Relaxed structures: I4/m Ti4O5(101) on I-42d CuBS2(101)

3 cells of Ti4O5(101) on 3 of CuBS2(101), with [11-1] along [010]; the film is strained by +2.3% and −2.5% in the plane and +0.6% along its normal. The learned potential PET-MAD placed the film on the substrate, for up to three pairs of terminations. DFT then relaxed up to 6 Å on each side of the interface, with the rest of the substrate held and the rest of the film rigid, and the same atoms of each slab alone.

The interface (30 B, 30 Cu, 60 O, 60 S and 48 Ti atoms), relaxed in r2SCAN+rVV10:
228
Lattice="4.9743 0 0 -2.4872 15.4407 0 0 0 50.4" pbc="T T F"
S 1.211 3.147 7.446
S -1.276 8.294 7.446
S 1.211 13.441 7.446
S 3.466 1.064 8.075
S 0.979 6.211 8.075
S -1.509 11.358 8.075
B 0.268 4.503 8.263
B 2.755 9.65 8.263
B 0.268 14.796 8.263
B 2.464 2.561 8.751
B -0.024 7.708 8.751
B 2.464 12.855 8.751
S 3.653 4.152 9.093
S 1.166 9.299 9.093
S -1.321 14.446 9.093
Cu -0.063 0.728 9.821
Cu 2.424 5.875 9.821
Cu -0.063 11.022 9.821
S 1.515 2.241 10.408
S -0.972 7.388 10.408
S 1.515 12.535 10.408
Cu 0.007 3.855 10.902
Cu 2.494 9.002 10.902
Cu 0.007 14.149 10.902
S 3.728 0.425 11.716
S 1.241 5.572 11.716
S -1.246 10.719 11.716
B 2.484 1.873 12.034
B -0.003 7.02 12.034
B 2.484 12.167 12.034
S 3.468 3.468 12.57
S 0.981 8.615 12.57
S -1.507 13.762 12.57
B 2.487 5.055 13.114
B 0 10.202 13.114
B 2.487 15.349 13.114
S 1.244 1.368 13.428
S 3.731 6.515 13.428
S 1.244 11.662 13.428
Cu 0 3.082 14.203
Cu 2.487 8.229 14.203
Cu 0 13.376 14.203
S 1.507 4.67 14.747
S -0.981 9.817 14.747
S 1.507 14.963 14.747
Cu 2.487 1.11 15.292
Cu 0 6.257 15.292
Cu 2.487 11.404 15.292
S 3.731 2.824 16.066
S 1.244 7.971 16.066
S -1.244 13.118 16.066
B 2.487 4.284 16.38
B 0 9.431 16.38
B 2.487 14.578 16.38
S 0.981 0.725 16.925
S 3.468 5.872 16.925
S 0.981 11.018 16.925
B 0 2.312 17.469
B 2.487 7.459 17.469
B 0 12.606 17.469
S 1.244 3.772 17.783
S -1.244 8.919 17.783
S 1.244 14.066 17.783
Cu 2.487 0.339 18.558
Cu 0 5.486 18.558
Cu 2.487 10.633 18.558
S 3.994 1.927 19.102
S 1.507 7.073 19.102
S -0.981 12.22 19.102
Cu 2.487 3.514 19.647
Cu 0 8.661 19.647
Cu 2.487 13.808 19.647
S 1.244 0.081 20.421
S 3.731 5.228 20.421
S 1.244 10.375 20.421
B 0 1.541 20.735
B 2.487 6.688 20.735
B 0 11.835 20.735
S 0.981 3.128 21.28
S 3.468 8.275 21.28
S 0.981 13.422 21.28
B 0 4.716 21.824
B 2.487 9.862 21.824
B 0 15.009 21.824
S 3.731 1.029 22.138
S 1.244 6.176 22.138
S -1.244 11.323 22.138
Cu 2.487 2.743 22.913
Cu 0 7.89 22.913
Cu 2.487 13.037 22.913
S -1.001 14.647 23.434
S 4.001 4.327 23.473
S 1.51 9.456 23.494
Cu -0.044 0.756 24.006
Cu 2.475 5.895 24.02
Cu -0.064 10.994 24.053
S 1.174 12.784 24.634
S 1.231 2.452 24.727
S 3.75 7.59 24.809
B 0.006 3.917 25.116
B -0.039 14.239 25.057
B 2.474 9.046 25.159
S 3.476 0.345 25.658
S 1.048 5.45 25.694
S -1.558 10.658 25.725
B 2.392 12.335 26.034
B 2.466 1.943 26.099
B 0.026 7.039 26.191
S -1.329 13.788 26.436
S 3.74 3.362 26.53
S 1.293 8.451 26.601
S 1.229 12.136 27.497
Cu 4.827 0.061 27.556
Cu 2.48 5.024 27.664
S 1.552 1.604 27.778
S -0.752 6.464 27.906
Cu -1.507 10.528 28.02
Cu 0.94 9.885 28.303
Cu 0.321 14.235 28.271
Cu 0.831 3.586 28.479
Ti 3.359 1.359 29.489
Ti 2.672 6.769 29.608
Ti 1.851 11.845 29.697
O 4.216 3.321 29.907
Ti 1.027 0.118 30.039
Ti 0.158 5.441 30.014
O 3.463 8.563 30.134
O 2.692 13.633 30.075
Ti -0.629 10.496 30.358
O 1.005 7.245 30.532
O 1.831 1.984 30.629
Ti 2.531 4.054 30.644
O 0.201 12.33 30.64
Ti 1.75 9.198 30.839
Ti 0.912 14.302 30.801
O 4.278 0.648 31.223
O 3.428 5.794 31.258
O 2.558 10.987 31.395
Ti 0.161 2.438 31.483
Ti -0.616 7.592 31.543
Ti -1.43 12.765 31.608
O 0.936 4.422 31.871
O 0.148 9.544 32.049
O -0.714 14.751 31.98
O 3.539 3.275 32.541
O 1.885 13.574 32.648
O 2.728 8.411 32.653
Ti 0.164 0.063 33.016
Ti -0.654 5.173 33.015
Ti -1.476 10.342 33.05
O 0.942 1.969 33.362
O 0.122 7.084 33.391
O -0.701 12.253 33.438
Ti 1.949 3.742 33.75
Ti 1.102 8.887 33.813
Ti 0.267 14.094 33.801
O 3.469 0.536 34.034
O 2.637 5.646 34.022
O 1.808 10.79 34.071
Ti 4.098 2.438 34.364
Ti 3.267 7.525 34.408
Ti 2.426 12.689 34.413
O 0.189 4.304 34.735
O -0.648 9.442 34.773
O -1.498 14.614 34.751
Ti 1.864 1.162 35.051
Ti 1.035 6.309 35.051
Ti 0.206 11.455 35.051
O 2.573 3.081 35.607
O 1.744 8.228 35.607
O 0.915 13.375 35.607
O 0.167 1.698 36.067
O -0.662 6.845 36.067
O -1.491 11.992 36.067
Ti 0.874 3.618 36.629
Ti 0.045 8.765 36.629
Ti -0.784 13.912 36.629
O 2.536 0.463 36.909
O 1.707 5.61 36.909
O 0.878 10.757 36.909
Ti 3.617 2.32 37.275
Ti 2.788 7.467 37.275
Ti 1.959 12.614 37.275
O 4.266 4.243 37.605
O 3.437 9.39 37.605
O 2.608 14.537 37.605
Ti 0.782 1.027 37.982
Ti -0.047 6.173 37.982
Ti -0.876 11.32 37.982
O 1.824 2.918 38.273
O 0.995 8.065 38.273
O 0.166 13.211 38.273
Ti 2.67 4.907 38.579
Ti 1.84 10.053 38.579
Ti 1.011 15.2 38.579
O 4.171 1.731 39.1
O 3.342 6.878 39.1
O 2.513 12.025 39.1
O 1.83 0.33 39.711
O 1.001 5.477 39.711
O 0.172 10.624 39.711
Ti 2.456 2.281 40.13
Ti 1.627 7.428 40.13
Ti 0.798 12.575 40.13
O 3.303 4.229 40.439
O 2.474 9.376 40.439
O 1.645 14.523 40.439
Ti 0.169 1.002 40.697
Ti -0.66 6.149 40.697
Ti -1.489 11.296 40.697
O 0.872 2.877 41.174
O 0.043 8.024 41.174
O -0.786 13.171 41.174
Ti 1.742 4.832 41.737
Ti 0.914 9.979 41.737
Ti 0.084 15.126 41.737
O 3.41 1.464 41.785
O 2.581 6.611 41.785
O 1.752 11.758 41.785
Ti 4.107 3.352 41.988
Ti 3.278 8.499 41.988
Ti 2.449 13.646 41.988
O 0.87 0.036 42.302
O 0.041 5.183 42.302
O -0.788 10.33 42.302
O 2.676 3.983 42.996
O 1.847 9.13 42.996
O 1.018 14.276 42.996

The strained slab of I4/m Ti4O5(101) alone (60 O and 48 Ti atoms), relaxed in r2SCAN+rVV10:
108
Lattice="4.9743 0 0 -2.4872 15.4407 0 0 0 26.88" pbc="T T F"
O -0.568 3.709 6.814
O -1.397 8.856 6.814
O -2.226 14.003 6.814
Ti 3.545 1.881 6.877
Ti 2.716 7.028 6.877
Ti 1.887 12.175 6.877
Ti 1.019 0.308 7.273
Ti 0.19 5.455 7.273
Ti -0.64 10.602 7.273
O 1.817 2.303 7.557
O 0.988 7.45 7.557
O 0.159 12.597 7.557
Ti 2.666 4.219 7.895
Ti 1.837 9.366 7.895
Ti 1.008 14.513 7.895
O 4.341 0.947 8.458
Ti 0.183 2.843 8.538
O 3.512 6.094 8.458
Ti -0.646 7.99 8.538
O 2.683 11.241 8.458
Ti -1.475 13.137 8.538
O 0.962 4.738 9.067
O 0.133 9.885 9.066
O -0.696 15.032 9.066
O 3.581 3.603 9.701
O 2.752 8.75 9.701
O 1.923 13.897 9.701
Ti 0.215 0.372 10.195
Ti -0.614 5.518 10.195
Ti -1.443 10.665 10.195
O 0.978 2.268 10.438
O 0.149 7.415 10.439
O -0.68 12.562 10.438
Ti 1.946 4.032 10.868
Ti 1.117 9.179 10.868
Ti 0.288 14.325 10.868
O 3.489 0.798 11.151
O 2.659 5.945 11.151
O 1.83 11.092 11.151
Ti 4.134 2.701 11.473
Ti 3.305 7.848 11.473
Ti 2.476 12.995 11.473
O 0.199 4.59 11.861
O -0.63 9.737 11.861
O -1.459 14.884 11.861
Ti 1.878 1.441 12.13
Ti 1.049 6.588 12.13
Ti 0.22 11.735 12.13
O 2.587 3.361 12.686
O 1.758 8.507 12.686
O 0.929 13.654 12.686
O 0.181 1.977 13.146
O -0.648 7.124 13.146
O -1.477 12.271 13.146
Ti 0.888 3.897 13.708
Ti 0.059 9.044 13.708
Ti -0.77 14.191 13.708
O 2.55 0.742 13.988
O 1.721 5.889 13.988
O 0.892 11.036 13.988
Ti 3.631 2.599 14.354
Ti 2.802 7.746 14.354
Ti 1.973 12.893 14.354
O -0.694 4.522 14.684
O -1.524 9.669 14.684
O -2.353 14.816 14.684
Ti 0.795 1.306 15.061
Ti -0.034 6.453 15.061
Ti -0.863 11.6 15.061
O 1.838 3.197 15.352
O 1.009 8.344 15.352
O 0.18 13.491 15.352
Ti 3.512 0.039 15.658
Ti 2.683 5.186 15.658
Ti 1.854 10.333 15.658
O 4.185 2.011 16.179
O 3.356 7.157 16.179
O 2.527 12.304 16.179
O 1.844 0.61 16.79
O 1.015 5.757 16.79
O 0.186 10.904 16.79
Ti 2.47 2.561 17.209
Ti 1.641 7.708 17.209
Ti 0.812 12.854 17.209
O 3.317 4.508 17.518
O 2.488 9.655 17.518
O 1.659 14.802 17.518
Ti 0.183 1.282 17.776
Ti -0.646 6.429 17.776
Ti -1.475 11.576 17.776
O 0.886 3.156 18.253
O 0.057 8.303 18.253
O -0.772 13.45 18.253
Ti 1.756 5.112 18.816
Ti 0.927 10.259 18.816
Ti 0.098 15.406 18.816
O 3.424 1.744 18.864
O 2.595 6.891 18.864
O 1.766 12.037 18.864
Ti 4.121 3.632 19.067
Ti 3.292 8.779 19.067
Ti 2.463 13.926 19.067
O 0.884 0.315 19.381
O 0.055 5.462 19.381
O -0.774 10.609 19.381
O 2.69 4.262 20.075
O 1.861 9.409 20.075
O 1.032 14.556 20.075

The interface (30 B, 30 Cu, 60 O, 60 S and 48 Ti atoms), relaxed in r2SCAN+rVV10:
228
Lattice="4.9743 0 0 -2.4872 15.4407 0 0 0 50.4" pbc="T T F"
S -0.648 5.088 7.499
S 1.839 10.235 7.499
S -0.648 15.382 7.499
Cu 2.574 3.954 7.65
Cu 0.087 9.101 7.65
Cu 2.574 14.247 7.65
Cu 0.241 1.209 8.471
Cu 2.728 6.356 8.471
Cu 0.241 11.503 8.471
S 1.191 3.138 9.02
S -1.296 8.284 9.02
S 1.191 13.431 9.02
B -0.045 4.648 9.265
B 2.442 9.795 9.265
B -0.045 14.942 9.265
S 3.47 1.075 9.837
S 0.982 6.222 9.837
S -1.505 11.369 9.837
B 2.497 2.661 10.398
B 0.01 7.808 10.398
B 2.497 12.955 10.398
S 3.721 4.126 10.708
S 1.234 9.273 10.708
S -1.253 14.42 10.708
Cu -0.012 0.695 11.479
Cu 2.475 5.842 11.479
Cu -0.012 10.989 11.479
S 1.515 2.265 12.023
S -0.973 7.412 12.023
S 1.515 12.559 12.023
Cu 0 3.853 12.567
Cu 2.487 9 12.567
Cu 0 14.147 12.567
S 3.731 0.42 13.342
S 1.244 5.567 13.342
S -1.244 10.714 13.342
B 2.487 1.881 13.656
B 0 7.027 13.656
B 2.487 12.174 13.656
S 3.468 3.468 14.2
S 0.981 8.615 14.2
S -1.507 13.762 14.2
B 2.487 5.055 14.744
B 0 10.202 14.744
B 2.487 15.349 14.744
S 1.244 1.368 15.059
S 3.731 6.515 15.059
S 1.244 11.662 15.059
Cu 0 3.082 15.833
Cu 2.487 8.229 15.833
Cu 0 13.376 15.833
S 1.507 4.67 16.378
S -0.981 9.817 16.378
S 1.507 14.963 16.378
Cu 2.487 1.11 16.922
Cu 0 6.257 16.922
Cu 2.487 11.404 16.922
S 3.731 2.824 17.696
S 1.244 7.971 17.696
S -1.244 13.118 17.696
B 2.487 4.284 18.011
B 0 9.431 18.011
B 2.487 14.578 18.011
S 0.981 0.725 18.555
S 3.468 5.872 18.555
S 0.981 11.018 18.555
B 0 2.312 19.099
B 2.487 7.459 19.099
B 0 12.606 19.099
S 1.244 3.772 19.414
S -1.244 8.919 19.414
S 1.244 14.066 19.414
Cu 2.487 0.339 20.188
Cu 0 5.486 20.188
Cu 2.487 10.633 20.188
S 3.994 1.927 20.733
S 1.507 7.073 20.733
S -0.981 12.22 20.733
Cu 2.487 3.514 21.277
Cu 0 8.661 21.277
Cu 2.487 13.808 21.277
S 1.244 0.081 22.051
S 3.731 5.228 22.051
S 1.244 10.375 22.051
B 0 1.541 22.366
B 2.487 6.688 22.366
B 0 11.835 22.366
S 0.981 3.128 22.91
S 3.468 8.275 22.91
S 0.981 13.422 22.91
B -0.007 15.013 23.443
B -0.004 4.715 23.461
B 2.495 9.856 23.482
S 3.723 1.026 23.781
S 1.261 6.166 23.774
S -1.233 11.311 23.771
Cu 2.495 2.758 24.524
Cu 0.096 7.926 24.484
Cu 2.514 13.044 24.485
S -1.009 14.649 25.044
S 3.959 4.351 25.115
S 1.623 9.453 25.206
Cu 0.023 10.976 25.574
Cu -0.109 0.719 25.704
Cu 2.511 5.988 25.677
S 1.145 2.482 26.314
S 1.177 12.749 26.266
S -1.028 7.652 26.376
B -0.023 14.192 26.646
B -0.028 3.909 26.729
B 2.814 9.113 26.832
S 0.938 5.514 27.241
S -1.366 10.769 27.317
S 3.33 0.344 27.353
B 2.242 2.015 27.73
B 2.362 12.263 27.698
B -0.239 6.887 27.885
S -1.462 13.736 27.856
S 3.616 3.322 28.209
S 2.191 8.441 28.561
Ti 1.54 6.304 29.481
Ti 0.913 11.44 29.522
Ti 2.634 1.115 29.692
O 0.91 4.375 29.987
Ti -0.989 7.632 30
O -0.062 9.602 30.023
Ti -1.676 12.86 30.004
Ti -0.003 2.564 30.107
O -0.655 14.752 30.156
O 4.31 0.587 30.503
O 3.252 5.802 30.477
O 2.459 11.016 30.562
Ti 2.704 3.842 30.708
Ti 1.739 9.054 30.768
Ti 1.054 14.07 30.815
O 0.733 7.16 31.177
O -0.001 12.288 31.236
O 1.704 2.014 31.283
Ti -0.063 5.248 31.461
Ti -0.929 10.419 31.505
Ti 0.876 0.147 31.599
O 3.352 8.474 31.948
O 4.232 3.29 31.979
O 2.617 13.602 32.003
O 1.637 4.508 32.535
O 0.775 9.663 32.567
O 0.02 14.807 32.628
Ti 0.008 7.736 33.008
Ti 0.873 2.608 33.051
Ti -0.778 12.88 33.071
O -0.739 5.809 33.341
O 0.089 0.673 33.394
O -1.577 10.958 33.37
Ti 2.388 9.15 33.749
Ti 3.228 4.03 33.756
Ti 1.603 14.278 33.792
O 2.557 2.12 34.031
O 1.706 7.253 33.998
O 0.898 12.386 34.032
Ti 1.092 5.356 34.346
Ti 1.93 0.224 34.389
Ti 0.249 10.488 34.374
O 0.031 3.503 34.741
O -0.799 8.631 34.724
O -1.598 13.782 34.759
Ti 4.174 1.499 35.025
Ti 3.345 6.646 35.025
Ti 2.516 11.793 35.025
O 2.637 4.727 35.581
O 1.808 9.874 35.581
O 0.979 15.021 35.581
O 0.897 0.963 36.041
O 0.068 6.11 36.041
O -0.761 11.257 36.041
Ti -0.639 4.19 36.603
Ti -1.468 9.337 36.603
Ti -2.297 14.484 36.603
O 3.502 2.198 36.883
O 2.673 7.345 36.883
O 1.844 12.492 36.883
Ti 2.422 0.341 37.249
Ti 1.593 5.488 37.249
Ti 0.764 10.635 37.249
O 0.944 3.565 37.579
O 0.115 8.712 37.579
O -0.715 13.859 37.579
Ti 0.283 1.634 37.956
Ti -0.546 6.781 37.956
Ti -1.375 11.928 37.956
O 3.386 4.89 38.247
O 2.557 10.037 38.247
O 1.728 15.184 38.247
Ti 2.54 2.901 38.553
Ti 1.711 8.048 38.553
Ti 0.882 13.195 38.553
O 1.868 0.93 39.074
O 1.039 6.077 39.074
O 0.21 11.224 39.074
O 4.209 2.331 39.685
O 3.38 7.477 39.685
O 2.55 12.624 39.685
Ti 3.582 0.38 40.105
Ti 2.753 5.527 40.105
Ti 1.924 10.674 40.105
O 1.906 3.579 40.413
O 1.077 8.726 40.413
O 0.248 13.873 40.413
Ti 0.895 1.658 40.671
Ti 0.066 6.805 40.671
Ti -0.763 11.952 40.671
O -0.637 4.931 41.148
O -1.466 10.078 41.148
O -2.295 15.225 41.148
Ti 3.467 2.976 41.711
Ti 2.638 8.122 41.711
Ti 1.809 13.269 41.711
O 2.629 1.197 41.76
O 1.8 6.344 41.76
O 0.971 11.491 41.76
Ti 1.103 4.456 41.962
Ti 0.274 9.602 41.962
Ti -0.555 14.749 41.962
O 0.194 2.625 42.276
O -0.635 7.772 42.276
O -1.464 12.919 42.276
O 2.534 3.825 42.971
O 1.705 8.972 42.971
O 0.876 14.119 42.971

The interface (30 B, 30 Cu, 60 O, 60 S and 48 Ti atoms), relaxed in r2SCAN+rVV10:
228
Lattice="4.9743 0 0 -2.4872 15.4407 0 0 0 50.4" pbc="T T F"
S 1.211 3.147 7.561
S -1.276 8.294 7.561
S 1.211 13.441 7.561
S 3.466 1.064 8.19
S 0.979 6.211 8.19
S -1.509 11.358 8.19
B 0.268 4.503 8.378
B 2.755 9.65 8.378
B 0.268 14.796 8.378
B 2.464 2.561 8.866
B -0.024 7.708 8.866
B 2.464 12.855 8.866
S 3.653 4.152 9.208
S 1.166 9.299 9.208
S -1.321 14.446 9.208
Cu -0.063 0.728 9.936
Cu 2.424 5.875 9.936
Cu -0.063 11.022 9.936
S 1.515 2.241 10.524
S -0.972 7.388 10.524
S 1.515 12.535 10.524
Cu 0.007 3.855 11.018
Cu 2.494 9.002 11.018
Cu 0.007 14.149 11.018
S 3.728 0.425 11.831
S 1.241 5.572 11.831
S -1.246 10.719 11.831
B 2.484 1.873 12.15
B -0.003 7.02 12.15
B 2.484 12.167 12.15
S 3.468 3.468 12.685
S 0.981 8.615 12.685
S -1.507 13.762 12.685
B 2.487 5.055 13.23
B 0 10.202 13.23
B 2.487 15.349 13.23
S 1.244 1.368 13.544
S 3.731 6.515 13.544
S 1.244 11.662 13.544
Cu 0 3.082 14.318
Cu 2.487 8.229 14.318
Cu 0 13.376 14.318
S 1.507 4.67 14.863
S -0.981 9.817 14.863
S 1.507 14.963 14.863
Cu 2.487 1.11 15.407
Cu 0 6.257 15.407
Cu 2.487 11.404 15.407
S 3.731 2.824 16.182
S 1.244 7.971 16.182
S -1.244 13.118 16.182
B 2.487 4.284 16.496
B 0 9.431 16.496
B 2.487 14.578 16.496
S 0.981 0.725 17.04
S 3.468 5.872 17.04
S 0.981 11.018 17.04
B 0 2.312 17.585
B 2.487 7.459 17.585
B 0 12.606 17.585
S 1.244 3.772 17.899
S -1.244 8.919 17.899
S 1.244 14.066 17.899
Cu 2.487 0.339 18.673
Cu 0 5.486 18.673
Cu 2.487 10.633 18.673
S 3.994 1.927 19.218
S 1.507 7.073 19.218
S -0.981 12.22 19.218
Cu 2.487 3.514 19.762
Cu 0 8.661 19.762
Cu 2.487 13.808 19.762
S 1.244 0.081 20.537
S 3.731 5.228 20.537
S 1.244 10.375 20.537
B 0 1.541 20.851
B 2.487 6.688 20.851
B 0 11.835 20.851
S 0.981 3.128 21.395
S 3.468 8.275 21.395
S 0.981 13.422 21.395
B 0 4.716 21.94
B 2.487 9.862 21.94
B 0 15.009 21.94
S 3.731 1.029 22.254
S 1.244 6.176 22.254
S -1.244 11.323 22.254
Cu 2.487 2.743 23.028
Cu 0 7.89 23.028
Cu 2.487 13.037 23.028
S 3.989 4.346 23.573
S 1.515 9.466 23.605
S -0.987 14.632 23.553
Cu -0.051 0.724 24.119
Cu 2.443 5.901 24.153
Cu -0.06 11.006 24.151
S 1.198 2.453 24.814
S 1.202 12.759 24.797
S 3.735 7.588 24.937
B -0.001 3.923 25.196
B -0.027 14.238 25.192
B 2.481 9.053 25.252
S 3.48 0.345 25.782
S 1 5.463 25.848
S -1.496 10.63 25.854
B 2.428 1.943 26.185
B 2.461 12.305 26.181
B -0.039 7.015 26.356
S 3.676 3.4 26.53
S -1.333 13.806 26.557
S 1.232 8.526 26.688
Cu 2.449 5.019 27.58
Cu -0.156 10.188 27.649
S 1.403 11.99 27.7
Cu 4.702 0.187 27.857
S 1.62 1.669 27.865
S -0.88 6.524 28.112
Cu 2.878 8.588 28.208
Cu 0.351 13.835 28.172
Cu -0.229 2.727 28.346
O 1.479 4.641 29.472
O 0.478 9.814 29.597
O -0.322 14.774 29.702
Ti 3.027 1.182 29.821
Ti 2.282 6.513 29.893
Ti 1.449 11.632 29.978
O 3.859 3.241 30.109
O 2.942 8.491 30.236
Ti -0.291 5.301 30.309
O 2.162 13.517 30.38
Ti 0.495 0.014 30.46
Ti -1.105 10.355 30.574
O 1.391 1.784 30.84
O 0.58 6.98 30.858
Ti 2.072 3.664 31.049
O -0.236 12.089 30.967
Ti 1.196 8.838 31.241
Ti 0.403 13.946 31.329
O 3.015 5.554 31.537
O 3.756 0.436 31.601
Ti -0.281 2.317 31.745
O 2.104 10.728 31.67
Ti -1.116 7.478 31.763
Ti -1.916 12.606 31.88
O 0.436 4.281 32.168
O -0.447 9.444 32.314
O -1.267 14.598 32.308
O 3.03 3.062 32.829
O 2.209 8.188 32.917
O 1.394 13.321 32.992
Ti 3.82 4.969 33.339
Ti 2.93 10.138 33.396
Ti 2.123 15.304 33.376
O 0.421 1.798 33.661
O -0.418 6.917 33.676
O -1.222 12.071 33.737
Ti 1.403 3.636 33.994
Ti 0.549 8.76 34.033
Ti -0.271 13.976 34.041
O 2.933 0.379 34.348
O 2.112 5.487 34.309
O 1.261 10.63 34.368
Ti 3.591 2.279 34.68
Ti 2.756 7.364 34.71
Ti 1.943 12.52 34.758
O -0.364 4.083 35.053
O -1.193 9.23 35.053
O -2.022 14.377 35.053
Ti 1.288 0.915 35.332
Ti 0.459 6.062 35.332
Ti -0.37 11.209 35.332
O 1.997 2.834 35.887
O 1.168 7.981 35.887
O 0.339 13.128 35.887
O 4.565 1.451 36.348
O 3.736 6.598 36.348
O 2.907 11.745 36.348
Ti 0.298 3.371 36.909
Ti -0.531 8.518 36.909
Ti -1.36 13.665 36.909
O 1.96 0.216 37.19
O 1.131 5.363 37.19
O 0.302 10.51 37.19
Ti 3.041 2.073 37.555
Ti 2.212 7.22 37.555
Ti 1.383 12.367 37.555
O 3.693 4.024 37.899
O 2.864 9.171 37.899
O 2.035 14.317 37.899
Ti 0.199 0.82 38.224
Ti -0.63 5.967 38.224
Ti -1.459 11.114 38.224
O 1.271 2.689 38.57
O 0.442 7.836 38.57
O -0.387 12.983 38.57
Ti 2.105 4.69 38.852
Ti 1.276 9.837 38.852
Ti 0.447 14.984 38.852
O 3.622 1.458 39.422
O 2.793 6.605 39.422
O 1.964 11.752 39.422
O 1.212 0.143 39.89
O 0.383 5.289 39.89
O -0.446 10.436 39.89
Ti 1.898 2.043 40.458
Ti 1.069 7.19 40.458
Ti 0.24 12.337 40.458
O 2.743 4.049 40.745
O 1.914 9.196 40.745
O 1.085 14.343 40.745
Ti 4.617 0.795 41.14
Ti 3.788 5.942 41.14
Ti 2.959 11.089 41.14
O 0.348 2.762 41.46
O -0.481 7.909 41.46
O -1.31 13.056 41.46
Ti 1.009 4.894 41.776
Ti 0.18 10.041 41.776
Ti -0.649 15.188 41.776
O 2.866 1.408 42.204
Ti 3.686 3.21 42.203
O 2.037 6.554 42.204
Ti 2.857 8.357 42.203
O 1.208 11.701 42.204
Ti 2.028 13.504 42.203
O -0.594 4.9 42.859
O -1.423 10.047 42.859
O -2.252 15.194 42.859

The strained slab of I4/m Ti4O5(101) alone (60 O and 48 Ti atoms), relaxed in r2SCAN+rVV10:
108
Lattice="4.9743 0 0 -2.4872 15.4407 0 0 0 26.88" pbc="T T F"
O 1.451 4.855 6.855
O 0.622 10.002 6.854
O -0.207 15.149 6.854
Ti 3.105 1.499 7.382
O 3.864 3.341 7.392
Ti 2.276 6.646 7.382
O 3.035 8.488 7.392
Ti 1.447 11.793 7.382
O 2.205 13.635 7.392
Ti -0.198 5.047 7.782
Ti -1.027 10.194 7.783
Ti -1.856 15.341 7.783
O 1.384 1.907 8.134
O 0.555 7.054 8.135
O -0.274 12.201 8.134
Ti 2.088 3.826 8.436
Ti 1.259 8.973 8.436
Ti 0.43 14.12 8.436
O 3.913 0.623 8.927
O 3.084 5.77 8.927
O 2.255 10.917 8.927
Ti -0.188 2.589 9.109
Ti -1.017 7.736 9.109
Ti -1.846 12.883 9.109
O 0.507 4.501 9.661
O -0.322 9.648 9.661
O -1.151 14.794 9.661
O 3.1 3.25 10.162
O 2.271 8.397 10.162
O 1.442 13.544 10.162
Ti 4.669 0.026 10.726
Ti 3.84 5.173 10.726
Ti 3.011 10.32 10.726
O 0.493 1.959 10.998
O -0.336 7.106 10.998
O -1.165 12.253 10.998
Ti 1.5 3.792 11.375
Ti 0.671 8.939 11.375
Ti -0.158 14.085 11.375
O 3.006 0.539 11.681
O 2.177 5.686 11.681
O 1.348 10.833 11.681
Ti 3.67 2.451 11.992
Ti 2.841 7.598 11.992
Ti 2.012 12.745 11.992
O -0.283 4.265 12.375
O -1.112 9.412 12.375
O -1.941 14.559 12.375
Ti 1.369 1.097 12.654
Ti 0.541 6.243 12.654
Ti -0.289 11.39 12.654
O 2.078 3.016 13.21
O 1.249 8.163 13.21
O 0.42 13.31 13.21
O 4.646 1.633 13.67
O 3.817 6.78 13.67
O 2.988 11.927 13.67
Ti 0.379 3.553 14.232
Ti -0.45 8.7 14.232
Ti -1.279 13.847 14.232
O 2.041 0.398 14.512
O 1.212 5.545 14.512
O 0.383 10.692 14.512
Ti 3.122 2.255 14.878
Ti 2.293 7.402 14.878
Ti 1.464 12.549 14.878
O 3.775 4.205 15.221
O 2.946 9.352 15.221
O 2.116 14.499 15.221
Ti 0.28 1.002 15.546
Ti -0.549 6.149 15.546
Ti -1.378 11.296 15.546
O 1.352 2.871 15.892
O 0.523 8.018 15.892
O -0.306 13.165 15.892
Ti 2.186 4.872 16.174
Ti 1.357 10.019 16.174
Ti 0.528 15.165 16.174
O 3.703 1.64 16.745
O 2.874 6.787 16.745
O 2.045 11.934 16.745
O 1.294 0.324 17.213
O 0.465 5.471 17.213
O -0.364 10.618 17.213
Ti 1.979 2.225 17.781
Ti 1.15 7.372 17.781
Ti 0.321 12.519 17.781
O 2.824 4.231 18.068
O 1.995 9.377 18.068
O 1.166 14.524 18.068
Ti 4.698 0.977 18.463
Ti 3.869 6.124 18.463
Ti 3.04 11.271 18.463
O 0.429 2.944 18.783
O -0.4 8.091 18.783
O -1.229 13.238 18.783
Ti 1.09 5.076 19.098
Ti 0.261 10.223 19.098
Ti -0.568 15.37 19.098
O 2.947 1.589 19.526
Ti 3.767 3.392 19.526
O 2.118 6.736 19.526
Ti 2.938 8.539 19.526
O 1.289 11.883 19.526
Ti 2.109 13.686 19.526
O -0.513 5.082 20.182
O -1.342 10.229 20.182
O -2.171 15.376 20.182
